Relaxed point defects in Y2Si2O7 (Fd-3m)

Each is one defect in a periodic cell, named by the atoms that it adds and removes. Nearby atoms may have rearranged, and its site needn't be the most stable one. Unless it was free, the lattice is the bulk crystal's, which may come from another functional.

O in place of one Si atom (O57Si15Y16, charge -2), loosely relaxed in r2SCAN:
88
Lattice="0 9.614 0 -9.614 0 0 0 0 9.614" pbc="T T T"
Si -4.811 0.006 0.004
Y -0.011 0.012 0.007
Y -7.21 2.424 0.007
Si -9.602 4.809 0.002
Si -7.221 7.21 0.015
Y -2.422 7.21 0.022
O -1.207 3.583 0.639
O -6.028 8.437 0.71
O -3.629 3.03 1.053
O -6.599 5.989 1.139
O -8.4 1.192 1.191
O -5.47 1.198 1.197
O -1.74 1.187 1.187
O -8.427 4.133 1.201
O -3.609 5.996 1.223
O -0.685 6.004 1.189
O -8.43 7.878 1.207
O -3.598 8.918 1.173
O -6.012 3.602 1.719
O -1.213 8.396 1.725
Y -2.467 4.647 2.328
Y -7.216 0.003 2.425
Y -9.569 2.408 2.405
Si -4.801 2.38 2.379
Si -7.212 4.838 2.414
Y -4.901 7.107 2.418
Si -0.017 7.191 2.412
Si -2.423 9.563 2.382
O -3.629 1.054 3.03
O -8.504 5.986 3.047
O -3.957 3.405 3.404
O -6.137 5.622 3.46
O -1.208 0.642 3.583
O -6.013 1.719 3.6
O -7.884 3.608 3.606
O -1.182 3.584 3.58
O -1.184 6.575 3.623
O -3.067 8.34 3.605
O -8.953 8.423 3.601
O -6.016 8.411 3.616
O -8.428 1.202 4.134
O -3.361 5.924 4.18
Y -2.46 2.335 4.648
Si -9.603 0.002 4.808
Si -7.213 2.415 4.836
Y -0.06 4.811 4.803
Y -7.169 7.097 4.788
Si -2.322 7.263 4.841
Y -4.827 9.577 4.831
O -4.121 5.242 5.241
O -1.199 8.445 5.483
O -6.14 3.461 5.621
O -3.361 4.184 5.924
O -6.598 1.138 5.987
O -3.612 1.225 5.995
O -0.688 1.19 6.003
O -8.506 3.049 5.985
O -8.483 5.997 5.996
O -3.619 7.872 5.998
O -8.433 8.94 6.028
O -1.677 6.071 6.07
O -5.78 6.23 6.237
O -1.184 3.624 6.574
O -5.977 8.543 6.608
Y -4.906 2.428 7.11
Y -7.177 4.776 7.099
Si -7.221 0.016 7.207
Y -2.423 0.016 7.213
Si -0.017 2.412 7.189
Y -9.559 7.24 7.238
Si -2.32 4.843 7.263
Si -4.899 7.252 7.254
O -8.429 1.208 7.877
O -3.617 6.001 7.871
O -3.068 3.606 8.338
O -6.027 0.709 8.434
O -1.213 1.725 8.393
O -8.953 3.601 8.422
O -6.016 3.618 8.416
O -1.197 5.484 8.443
O -7.879 8.432 8.429
O -4.15 8.423 8.42
O -1.221 8.414 8.417
O -5.976 6.611 8.546
O -3.599 1.174 8.914
O -8.432 6.029 8.938
Si -2.424 2.382 9.561
Y -4.824 4.839 9.577

O in place of one Si atom (O57Si15Y16, charge -4), loosely relaxed in r2SCAN:
88
Lattice="0 9.614 0 -9.614 0 0 0 0 9.614" pbc="T T T"
Y -4.743 4.747 0.038
Si -0.001 4.813 0.024
Si -7.197 7.237 0.041
Y -0.005 9.611 0.015
O -1.191 3.601 0.67
O -6.031 8.438 0.702
O -3.67 2.985 1.017
O -6.581 5.982 1.123
O -8.393 1.208 1.194
O -5.468 1.183 1.176
O -1.74 1.202 1.194
O -8.411 4.157 1.197
O -3.587 6.005 1.205
O -0.672 6.027 1.21
O -8.415 7.889 1.219
O -3.589 8.921 1.177
O -6.002 3.586 1.706
O -1.202 8.413 1.735
Si -4.76 2.393 2.345
Y -0.022 2.448 2.341
Si -7.21 4.84 2.385
Si -9.604 7.203 2.444
Y -7.221 9.589 2.428
Si -2.427 9.604 2.403
Y -4.791 7.12 2.506
Y -2.421 4.915 2.568
O -3.669 1.103 3.018
O -8.472 5.983 3.054
O -3.837 3.456 3.291
O -6.119 5.587 3.434
O -1.211 0.69 3.575
O -6.08 1.689 3.555
O -7.923 3.564 3.562
O -1.138 3.624 3.625
O -1.123 6.587 3.647
O -8.956 8.431 3.594
O -6.01 8.408 3.636
O -3.041 8.499 3.63
O -3.474 6.177 4.033
O -8.473 1.169 4.11
Y -2.498 2.454 4.71
Y -4.863 0.058 4.83
Si -7.351 2.332 4.785
Y -7.01 6.99 4.82
Si -2.408 7.238 4.785
Si -0.035 9.611 4.8
O -5.235 3.586 4.937
Y -9.565 4.76 4.872
O -1.219 8.441 5.461
O -6.523 3.617 5.633
O -8.567 2.938 5.942
O -6.598 1.177 5.958
O -3.638 1.247 6.024
O -0.728 1.173 6.029
O -8.412 6.029 6.045
O -1.663 6.079 6.048
O -3.614 7.909 6.027
O -8.444 8.966 6.023
O -3.234 4.101 6.053
O -5.596 6.084 6.237
O -6.004 8.479 6.566
O -1.03 3.673 6.65
Y -4.754 2.825 6.872
Y -0.01 7.302 7.138
Si -7.197 0.013 7.195
Y -2.469 0.05 7.227
Si -0.002 2.396 7.209
Si -2.298 4.805 7.221
Si -4.824 7.208 7.233
Y -7.198 4.99 7.395
O -8.42 1.197 7.882
O -3.579 6.021 7.914
O -6.039 0.651 8.425
O -1.187 1.737 8.424
O -5.974 3.626 8.407
O -3.01 3.632 8.434
O -1.173 5.496 8.443
O -7.891 8.428 8.425
O -4.156 8.406 8.423
O -1.225 8.441 8.405
O -8.892 3.599 8.454
O -5.995 6.613 8.522
O -3.567 1.146 8.927
O -8.448 6.068 8.971
Si -4.805 0.004 9.596
Y -7.141 2.348 9.559
Si -2.43 2.398 9.577
Y -2.408 7.202 9.609

O in place of one Si atom (O57Si15Y16, charge -6), loosely relaxed in r2SCAN:
88
Lattice="0 9.614 0 -9.614 0 0 0 0 9.614" pbc="T T T"
Y -9.6 0.043 0.017
Y -4.774 4.768 0.001
Si -7.197 7.241 0.009
Y -2.422 7.216 0.037
O -1.194 3.605 0.679
O -6.027 8.458 0.685
O -3.661 3.015 1.021
O -5.486 1.215 1.144
O -6.599 6.024 1.118
O -8.405 1.234 1.209
O -1.713 1.207 1.2
O -8.439 4.168 1.176
O -3.641 6.036 1.198
O -0.686 6.049 1.175
O -8.424 7.906 1.191
O -3.59 8.921 1.198
O -6.048 3.655 1.653
O -1.201 8.432 1.745
Y -7.185 0.023 2.429
Si -2.421 0.034 2.414
Si -4.809 2.445 2.356
Y -0.025 2.407 2.436
Si -7.242 4.885 2.373
Si -9.61 7.235 2.417
Y -2.448 4.877 2.487
Y -4.789 7.128 2.575
O -3.643 1.172 2.94
O -8.497 6.022 3.017
O -4.003 3.648 3.22
O -6.259 1.799 3.356
O -6.171 5.646 3.446
O -1.205 0.694 3.595
O -1.216 3.618 3.618
O -7.968 3.654 3.57
O -1.125 6.602 3.622
O -8.931 8.451 3.588
O -3.025 8.531 3.645
O -5.948 8.509 3.67
O -3.442 6.188 4.016
O -8.473 1.207 4.128
Si -0.011 0.027 4.819
Si -7.265 2.444 4.813
Y -2.702 2.599 4.8
Y -0.002 4.765 4.847
Y -7.053 7.127 4.816
Si -2.383 7.24 4.781
Y -4.732 0.163 4.886
O -4.719 2.199 4.915
O -1.175 8.404 5.471
O -6.408 3.644 5.63
O -8.613 3.005 5.942
O -6.685 1.168 5.973
O -8.418 6.03 5.977
O -1.686 6.048 6.035
O -3.572 7.895 6.044
O -8.422 8.915 6.027
O -0.65 1.118 6.073
O -3.487 4.167 6.151
O -5.601 6.201 6.17
O -3.335 1.191 6.283
O -1.168 3.629 6.598
O -5.968 8.537 6.593
Y -4.832 2.577 6.938
Si -7.206 0.031 7.194
Si -0.041 2.391 7.183
Si -2.395 4.797 7.228
Y -7.108 4.894 7.176
Y -9.582 7.208 7.198
Si -4.833 7.251 7.231
Y -2.355 9.478 7.247
O -8.419 1.207 7.904
O -3.581 6.054 7.931
O -6.021 0.701 8.41
O -1.179 1.73 8.439
O -8.939 3.605 8.417
O -6 3.621 8.409
O -1.192 5.486 8.425
O -7.87 8.434 8.415
O -4.14 8.413 8.441
O -3.019 3.633 8.458
O -5.99 6.609 8.492
O -1.106 8.343 8.51
O -8.437 6.048 8.927
O -3.548 1.131 8.969
Si -4.797 0.034 9.605
Y -7.188 2.421 9.59
Si -2.431 2.394 9.578
Si -0.01 4.807 9.605

O in place of one Si atom (O57Si15Y16, charge +3, atomic moments summing to 2.6 μB), loosely relaxed in r2SCAN:
88
Lattice="0 9.614 0 -9.614 0 0 0 0 9.614" pbc="T T T"
Si -2.375 2.374 0.003
Y -4.811 4.789 0.019
Si -7.211 7.22 0.027
Y -2.393 7.218 0.016
Y -9.604 9.594 0
Si -4.813 9.607 0.006
O -1.227 3.613 0.658
O -6.022 8.42 0.679
O -8.418 1.209 1.202
O -5.495 1.174 1.173
O -1.738 1.187 1.192
O -3.626 3.036 1.19
O -8.459 4.112 1.162
O -3.608 5.998 1.196
O -0.652 6.005 1.211
O -8.405 7.868 1.215
O -3.613 8.943 1.217
O -6.545 5.972 1.272
O -6.047 3.567 1.715
O -1.2 8.406 1.738
Si -4.856 2.315 2.323
Si -7.322 4.712 2.305
Y -4.833 7.258 2.316
Si -2.383 0 2.377
Y -0.075 2.375 2.373
Y -2.328 4.907 2.417
Si -9.599 7.211 2.409
Y -7.226 9.59 2.385
O -3.626 1.174 3.049
O -8.355 5.973 3.073
O -7.926 3.536 3.544
O -4.118 3.507 3.468
O -1.227 0.653 3.613
O -6.03 1.72 3.589
O -1.233 3.606 3.611
O -6.048 5.302 3.646
O -1.111 6.556 3.634
O -8.949 8.415 3.6
O -6.014 8.38 3.605
O -3.035 8.432 3.633
O -3.502 6.284 3.992
O -8.454 1.158 4.115
O -5.273 4.475 4.48
Si -7.321 2.295 4.726
Y -9.57 4.765 4.805
Y -7.311 7.29 4.806
Y -4.794 9.588 4.801
Si -0.015 9.61 4.805
Y -2.354 2.389 4.867
Si -2.327 7.26 4.868
O -6.056 3.655 5.325
O -1.168 8.419 5.496
O -6.543 1.227 5.985
O -3.615 1.188 6.001
O -0.654 1.212 6.002
O -8.343 3.06 5.985
O -8.424 6.007 6.012
O -1.76 5.983 5.992
O -8.402 8.955 6.009
O -5.631 6.301 6.143
O -3.555 7.908 6.062
O -3.499 3.975 6.268
O -1.118 3.623 6.56
O -5.984 8.459 6.583
Si -7.246 0.012 7.231
Y -2.378 0.024 7.223
Si -9.593 2.413 7.214
Y -9.609 7.222 7.226
Y -4.833 2.303 7.269
Y -7.227 4.93 7.322
Si -2.333 4.851 7.259
Si -4.734 7.272 7.299
O -8.415 1.206 7.874
O -3.594 6.023 7.887
O -6.019 0.651 8.408
O -1.189 1.739 8.417
O -8.937 3.618 8.403
O -6.01 3.608 8.373
O -3.036 3.621 8.442
O -1.183 5.494 8.422
O -7.884 8.407 8.413
O -1.206 8.41 8.415
O -5.983 6.566 8.521
O -4.124 8.436 8.452
O -3.614 1.208 8.95
O -8.406 6.014 8.973
Y -7.249 2.396 9.569
Si -0.015 4.803 9.605

O in place of one Si atom (O57Si15Y16, charge +1, atomic moments summing to 2.6 μB), loosely relaxed in r2SCAN:
88
Lattice="0 9.614 0 -9.614 0 0 0 0 9.614" pbc="T T T"
Y -4.8 4.79 0.017
Si -0.018 4.799 0
Si -7.209 7.223 0.029
Y -2.389 7.199 0.017
O -1.203 3.596 0.667
O -6.009 8.414 0.681
O -3.624 3.026 1.139
O -8.403 1.199 1.199
O -5.482 1.179 1.181
O -1.737 1.183 1.188
O -8.433 4.12 1.166
O -3.605 5.996 1.203
O -0.663 6.004 1.202
O -8.406 7.876 1.212
O -3.603 8.924 1.201
O -6.541 5.992 1.261
O -6.018 3.589 1.736
O -1.194 8.403 1.737
Si -4.809 2.334 2.337
Si -7.302 4.74 2.332
Y -0.054 2.37 2.373
Y -2.384 4.843 2.439
Si -9.604 7.202 2.406
Y -4.771 7.233 2.402
Y -7.209 9.592 2.386
Si -2.392 9.603 2.395
O -3.624 1.131 3.035
O -8.404 5.989 3.054
O -3.968 3.429 3.422
O -7.932 3.541 3.547
O -1.204 0.661 3.6
O -6.014 1.733 3.597
O -1.185 3.603 3.608
O -1.131 6.556 3.624
O -8.942 8.412 3.606
O -6.008 8.387 3.611
O -3.04 8.437 3.621
O -6.19 5.392 3.691
O -3.48 6.155 4.028
O -8.432 1.162 4.125
O -5.396 4.505 4.508
Si -7.3 2.328 4.747
Y -4.798 0.006 4.798
Si -0.018 0 4.805
Y -2.395 2.438 4.843
Y -9.583 4.792 4.802
Si -2.359 7.23 4.832
Y -7.277 7.294 4.842
O -6.19 3.689 5.401
O -1.183 8.418 5.484
O -6.541 1.249 5.998
O -3.605 1.195 6
O -0.663 1.199 6.007
O -8.401 3.048 5.997
O -8.415 6.014 6.018
O -1.722 6.014 6.019
O -3.585 7.891 6.036
O -8.41 8.963 6.017
O -3.478 4.024 6.142
O -5.628 6.219 6.183
O -1.13 3.617 6.559
O -5.997 8.479 6.573
Si -7.215 0.023 7.228
Y -2.385 0.016 7.207
Si -9.602 2.403 7.207
Y -4.755 2.412 7.235
Si -2.367 4.818 7.23
Y -0.01 7.213 7.219
Y -7.256 4.866 7.306
Si -4.747 7.268 7.278
O -8.407 1.206 7.88
O -3.594 6.023 7.888
O -6.007 0.673 8.414
O -1.191 1.734 8.41
O -8.938 3.606 8.413
O -6.005 3.608 8.388
O -3.039 3.616 8.448
O -1.188 5.478 8.419
O -7.878 8.418 8.422
O -4.128 8.427 8.434
O -1.21 8.412 8.418
O -5.995 6.568 8.494
O -3.602 1.196 8.929
O -8.412 6.015 8.969
Y -7.212 2.383 9.585
Si -2.391 2.394 9.608
Y -9.608 9.607 9.613
Si -4.803 9.609 9.612

O in place of one Si atom (O57Si15Y16, charge -1, atomic moments summing to 0.9 μB), loosely relaxed in r2SCAN:
88
Lattice="0 9.614 0 -9.614 0 0 0 0 9.614" pbc="T T T"
Si -4.806 0.007 0.006
Y -0.011 0.01 0.009
Y -7.204 2.424 0.011
Si -9.6 4.812 0.008
Si -7.227 7.208 0.002
Y -2.4 7.218 0.038
O -1.206 3.591 0.643
O -6.02 8.425 0.689
O -3.632 3.04 1.047
O -6.585 5.991 1.119
O -8.403 1.198 1.198
O -5.469 1.196 1.194
O -1.74 1.19 1.189
O -8.422 4.135 1.201
O -3.613 5.997 1.225
O -0.685 6.009 1.196
O -8.428 7.882 1.207
O -3.596 8.92 1.18
O -6.005 3.607 1.725
O -1.212 8.398 1.737
Y -2.454 4.659 2.329
Y -7.205 0.01 2.424
Y -9.574 2.414 2.413
Si -4.795 2.381 2.38
Si -7.208 4.833 2.411
Y -4.913 7.139 2.39
Si -0.023 7.192 2.41
Si -2.42 9.569 2.388
O -3.631 1.048 3.039
O -8.514 5.988 3.052
O -3.938 3.404 3.402
O -6.142 5.642 3.461
O -1.205 0.644 3.589
O -6.004 1.725 3.605
O -7.879 3.612 3.61
O -1.181 3.596 3.594
O -1.217 6.561 3.634
O -3.075 8.33 3.617
O -8.952 8.413 3.607
O -6.014 8.419 3.614
O -8.422 1.202 4.135
O -3.442 5.927 4.226
Y -2.454 2.331 4.659
Y -7.214 7.119 4.732
Si -9.601 0.009 4.811
Si -7.208 2.411 4.832
Y -0.058 4.82 4.817
Y -4.814 9.57 4.827
Si -2.321 7.279 4.861
O -4.244 5.121 5.119
O -1.19 8.447 5.484
O -6.144 3.462 5.642
O -3.442 4.227 5.925
O -6.585 1.119 5.99
O -3.613 1.226 5.997
O -0.685 1.196 6.008
O -8.515 3.053 5.987
O -8.437 6.005 6.005
O -3.596 7.885 6.028
O -8.433 8.942 6.025
O -1.686 6.073 6.072
O -5.635 6.184 6.188
O -1.218 3.635 6.56
O -5.995 8.469 6.597
Y -4.913 2.393 7.138
Y -7.217 4.731 7.119
Si -7.227 0.002 7.207
Y -2.401 0.037 7.217
Si -0.024 2.411 7.191
Y -9.555 7.243 7.241
Si -2.322 4.863 7.278
Si -4.823 7.277 7.276
O -8.427 1.208 7.88
O -3.595 6.029 7.885
O -3.075 3.619 8.328
O -6.019 0.69 8.424
O -1.212 1.738 8.396
O -8.952 3.608 8.412
O -6.014 3.616 8.418
O -1.19 5.485 8.446
O -7.886 8.431 8.43
O -4.145 8.428 8.426
O -1.216 8.416 8.415
O -5.995 6.598 8.469
O -3.597 1.181 8.918
O -8.432 6.026 8.941
Si -2.421 2.388 9.568
Y -4.815 4.829 9.568

O in place of one Si atom (O57Si15Y16, charge -3, atomic moments summing to 0.9 μB), loosely relaxed in r2SCAN:
88
Lattice="0 9.614 0 -9.614 0 0 0 0 9.614" pbc="T T T"
Y -9.612 -0.001 0.006
Y -4.768 4.776 0.028
Si -0.003 4.821 0.014
Si -7.196 7.243 0.029
Y -2.419 7.212 0
O -1.18 3.6 0.676
O -6.029 8.45 0.684
O -3.646 3 1.062
O -6.583 5.996 1.126
O -8.401 1.214 1.194
O -5.473 1.195 1.184
O -1.74 1.2 1.183
O -8.413 4.163 1.187
O -3.597 6.008 1.198
O -0.675 6.032 1.196
O -8.412 7.899 1.212
O -3.591 8.943 1.162
O -6.016 3.59 1.689
O -1.206 8.417 1.729
Si -4.773 2.394 2.34
Y -0.027 2.436 2.358
Si -7.222 4.847 2.379
Si -9.611 7.207 2.431
Y -7.217 9.595 2.405
Si -2.426 9.603 2.398
Y -2.428 4.899 2.536
Y -4.806 7.088 2.518
O -3.653 1.12 3.015
O -8.482 5.987 3.04
O -3.927 3.479 3.327
O -6.14 5.568 3.45
O -1.207 0.686 3.576
O -6.036 1.747 3.606
O -7.933 3.561 3.563
O -1.173 3.612 3.62
O -1.128 6.582 3.636
O -8.952 8.429 3.591
O -6.02 8.41 3.612
O -3.049 8.486 3.618
O -3.473 6.147 4.028
O -8.45 1.166 4.116
Y -2.514 2.442 4.717
Y -4.839 0.011 4.812
Si -7.337 2.327 4.777
Y -9.586 4.769 4.848
Y -7.065 7.023 4.803
Si -2.415 7.218 4.773
Si -0.027 9.604 4.796
O -5.1 3.734 5.095
O -1.214 8.426 5.462
O -6.421 3.644 5.573
O -6.578 1.201 5.975
O -3.611 1.183 5.992
O -0.702 1.186 6.012
O -8.502 2.985 5.961
O -8.429 6.015 6.029
O -1.697 6.04 6.032
O -3.611 7.897 6.014
O -8.437 8.964 6.015
O -3.312 3.978 6.153
O -5.619 6.129 6.204
O -1.063 3.662 6.618
O -5.998 8.506 6.564
Y -4.719 2.55 7.119
Si -7.203 0.019 7.193
Y -2.419 0.016 7.197
Si -9.611 2.408 7.202
Si -2.332 4.81 7.241
Si -4.833 7.221 7.217
Y -0.009 7.273 7.153
Y -7.172 4.992 7.345
O -8.418 1.207 7.877
O -3.588 6.016 7.901
O -6.019 0.693 8.41
O -1.189 1.737 8.414
O -8.907 3.61 8.439
O -5.985 3.623 8.392
O -1.18 5.493 8.433
O -7.884 8.436 8.416
O -4.151 8.418 8.409
O -1.212 8.426 8.411
O -3.011 3.636 8.479
O -5.989 6.613 8.515
O -3.592 1.19 8.893
O -8.438 6.064 8.953
Si -4.81 0.001 9.598
Y -7.185 2.394 9.577
Si -2.404 2.41 9.599

O in place of one Si atom (O57Si15Y16, charge -5, atomic moments summing to 1 μB), loosely relaxed in r2SCAN:
88
Lattice="0 9.614 0 -9.614 0 0 0 0 9.614" pbc="T T T"
Y -9.596 0.018 0.021
Y -4.8 4.806 0.001
Si -7.199 7.234 0.002
Y -2.422 7.215 0.03
O -1.192 3.608 0.677
O -6.031 8.46 0.679
O -3.653 3.034 1.048
O -6.594 6.022 1.12
O -8.406 1.237 1.212
O -5.483 1.222 1.152
O -1.722 1.212 1.189
O -8.436 4.172 1.182
O -3.632 6.028 1.199
O -0.69 6.049 1.181
O -8.423 7.91 1.195
O -3.591 8.936 1.178
O -6.044 3.638 1.665
O -1.202 8.437 1.74
Si -4.787 2.436 2.336
Y -7.19 0.025 2.425
Si -2.428 0.031 2.406
Y -0.034 2.428 2.416
Si -7.239 4.876 2.38
Si -0.002 7.235 2.418
Y -2.478 4.862 2.512
Y -4.806 7.117 2.553
O -3.642 1.163 2.951
O -8.498 6.022 3.023
O -4.015 3.589 3.29
O -6.167 1.776 3.45
O -6.171 5.631 3.449
O -1.207 0.704 3.59
O -7.957 3.637 3.574
O -1.207 3.628 3.616
O -1.129 6.608 3.626
O -8.938 8.46 3.586
O -5.978 8.476 3.639
O -3.04 8.527 3.633
O -3.454 6.188 4.017
O -8.466 1.22 4.134
Si -0.018 0.028 4.811
Y -4.778 0.1 4.84
Si -7.283 2.434 4.831
Y -2.583 2.567 4.828
Y -0.005 4.803 4.818
Y -7.071 7.121 4.81
Si -2.398 7.247 4.782
O -4.631 2.206 4.997
O -1.192 8.427 5.473
O -6.326 3.586 5.6
O -6.669 1.161 5.977
O -0.673 1.169 6.046
O -8.57 3.035 5.965
O -8.417 6.026 5.984
O -1.693 6.053 6.031
O -3.585 7.903 6.034
O -8.441 8.933 6.027
O -3.438 1.121 6.169
O -3.462 4.121 6.163
O -5.601 6.191 6.16
O -1.15 3.64 6.594
O -5.984 8.529 6.579
Y -4.786 2.553 7.047
Y -7.099 4.863 7.133
Si -7.213 0.03 7.19
Si -0.027 2.414 7.195
Si -2.392 4.807 7.227
Y -9.588 7.212 7.198
Si -4.836 7.248 7.218
Y -2.353 9.549 7.262
O -8.429 1.212 7.896
O -3.587 6.054 7.924
O -6.027 0.706 8.411
O -1.192 1.738 8.426
O -8.942 3.608 8.425
O -6.002 3.627 8.413
O -1.195 5.488 8.423
O -7.877 8.437 8.415
O -4.144 8.429 8.425
O -3.024 3.641 8.47
O -5.991 6.609 8.488
O -1.134 8.362 8.483
O -3.573 1.171 8.941
O -8.436 6.048 8.927
Si -4.807 0.028 9.6
Y -7.206 2.432 9.586
Si -2.422 2.415 9.592
Si -0.008 4.82 9.609

Y in place of one O atom (O55Si16Y17, charge +1), loosely relaxed in r2SCAN:
88
Lattice="0 9.614 0 -9.614 0 0 0 0 9.614" pbc="T T T"
Si -7.232 7.24 0.073
Y -2.38 7.274 0.073
O -1.144 3.623 0.617
O -6.168 8.363 0.865
O -3.505 3.26 1.086
O -8.264 1.17 1.232
O -1.665 1.232 1.169
O -8.422 4.138 1.181
O -6.6 6.01 1.21
O -3.609 6.015 1.2
O -0.687 5.983 1.205
O -8.506 7.801 1.229
O -3.336 8.82 1.328
O -6.029 3.799 1.659
O -1.068 8.401 1.822
Y -4.997 0.33 2.071
Si -4.777 2.83 2.176
Y -9.587 2.422 2.337
Si -7.275 4.83 2.384
Y -2.346 4.846 2.384
Si -0.037 7.107 2.432
Y -4.896 7.04 2.454
Si -2.233 9.493 2.523
Y -7.682 9.373 2.641
O -8.441 5.957 3.077
O -3.336 1.074 3.196
O -4.149 3.656 3.534
O -1.068 0.58 3.616
O -7.876 3.562 3.567
O -1.191 3.574 3.57
O -6.052 5.467 3.64
O -1.222 6.475 3.619
O -6.051 8.412 3.604
O -6.166 1.54 3.653
O -3.025 8.329 3.688
O -9.013 8.229 3.787
O -8.505 1.173 4.214
O -3.639 5.984 4.161
Y -2.38 2.33 4.741
Si -7.231 2.329 4.776
Si -4.809 4.803 4.813
Y -0.004 4.76 4.817
Si -2.43 7.179 4.837
Y -7.169 7.137 4.88
Si -0.036 9.584 4.909
Y -4.897 9.561 4.975
O -5.994 3.583 5.427
O -1.222 8.397 5.541
O -6.599 1.192 6.005
O -3.608 1.202 6
O -0.687 1.197 6.032
O -8.404 3.065 5.997
O -3.583 4.146 5.955
O -8.444 5.989 6.028
O -5.48 5.974 6.043
O -1.74 6.005 6.011
O -3.639 7.855 6.032
O -8.441 8.938 6.059
O -1.171 3.62 6.524
O -6.052 8.377 6.55
Y -4.766 2.546 7.084
Si -7.274 0.018 7.187
Y -2.344 0.017 7.17
Si -9.599 2.432 7.195
Y -7.244 4.787 7.229
Si -2.358 4.827 7.189
Si -4.809 7.203 7.213
Y -0.004 7.2 7.256
O -8.422 1.221 7.878
O -3.583 6.061 7.87
O -6.03 0.744 8.218
O -3.022 3.671 8.345
O -1.144 1.785 8.392
O -8.91 3.622 8.394
O -5.976 3.616 8.4
O -1.171 5.492 8.396
O -5.994 6.589 8.434
O -1.191 8.445 8.442
O -4.148 8.482 8.36
O -7.876 8.449 8.455
O -3.505 1.316 8.755
O -8.404 6.019 8.951
Si -4.776 0.227 9.185
Si -2.312 2.471 9.545
Y -4.765 4.932 9.47
Y -9.587 0.065 9.593
Y -7.182 2.423 9.593
Si -9.599 4.82 9.584

Y in place of one O atom (O55Si16Y17, charge +3), loosely relaxed in r2SCAN:
88
Lattice="0 9.614 0 -9.614 0 0 0 0 9.614" pbc="T T T"
Y -9.588 0.015 0.013
Y -2.353 7.231 0.061
O -1.135 3.618 0.625
O -6.06 8.399 0.648
O -3.531 3.132 1.071
O -8.211 1.202 1.2
Y -4.749 1.207 1.201
O -1.686 1.201 1.2
O -8.44 4.176 1.18
O -6.568 6.009 1.199
O -3.604 6.009 1.2
O -0.688 6.008 1.199
O -8.441 7.842 1.219
O -3.537 8.887 1.321
O -6.063 3.619 1.751
O -1.138 8.398 1.773
Y -2.353 4.785 2.335
Y -9.588 2.388 2.387
Si -7.29 4.871 2.403
Si -0.043 7.156 2.427
Y -4.759 7.179 2.465
Si -2.317 9.531 2.483
Y -7.517 9.434 2.579
Si -5.086 2.847 2.845
O -3.533 1.074 3.128
O -8.435 6.009 3.072
O -1.137 0.628 3.616
O -6.063 1.754 3.619
O -7.9 3.605 3.603
O -1.195 3.573 3.57
O -6.019 5.468 3.61
O -1.215 6.497 3.605
O -6.015 8.438 3.577
O -4.088 3.72 3.718
O -9.003 8.326 3.689
O -3.013 8.353 3.66
O -8.44 1.182 4.174
O -3.625 6.025 4.169
Y -2.353 2.339 4.783
Y -0.036 4.809 4.806
Y -7.193 7.186 4.831
Si -2.401 7.188 4.826
Y -4.757 9.549 4.836
Si -7.289 2.404 4.869
Si -4.786 4.886 4.884
Si -0.042 9.588 4.859
O -6.018 3.613 5.466
O -1.215 8.41 5.518
O -6.567 1.201 6.009
O -3.604 1.201 6.006
O -0.687 1.202 6.006
O -8.435 3.074 6.006
O -3.625 4.171 6.023
O -8.425 6.008 6.006
O -5.497 6.01 6.007
O -1.737 6.008 6.006
O -3.624 7.847 5.99
O -8.434 8.943 6.008
O -1.215 3.607 6.494
O -6.018 8.405 6.549
Si -4.786 7.134 7.131
Si -7.287 9.612 7.148
Y -2.352 0.064 7.229
Si -0.042 2.43 7.153
Y -4.759 2.465 7.177
Y -7.193 4.833 7.182
Si -2.401 4.828 7.186
Y -0.035 7.208 7.206
O -8.44 1.221 7.841
O -3.624 5.992 7.844
O -9.002 3.692 8.323
O -3.012 3.663 8.349
O -4.087 8.298 8.296
O -6.058 0.648 8.4
O -1.136 1.776 8.396
O -6.016 3.58 8.436
O -1.215 5.52 8.408
O -6.018 6.55 8.402
O -7.899 8.412 8.41
O -1.195 8.445 8.443
O -3.532 1.327 8.884
O -8.435 6.009 8.941
Si -5.073 9.176 9.179
Y -7.518 2.581 9.434
Si -2.316 2.487 9.528
Y -4.756 4.839 9.547
Si -0.041 4.861 9.585
Si -7.288 7.148 9.609
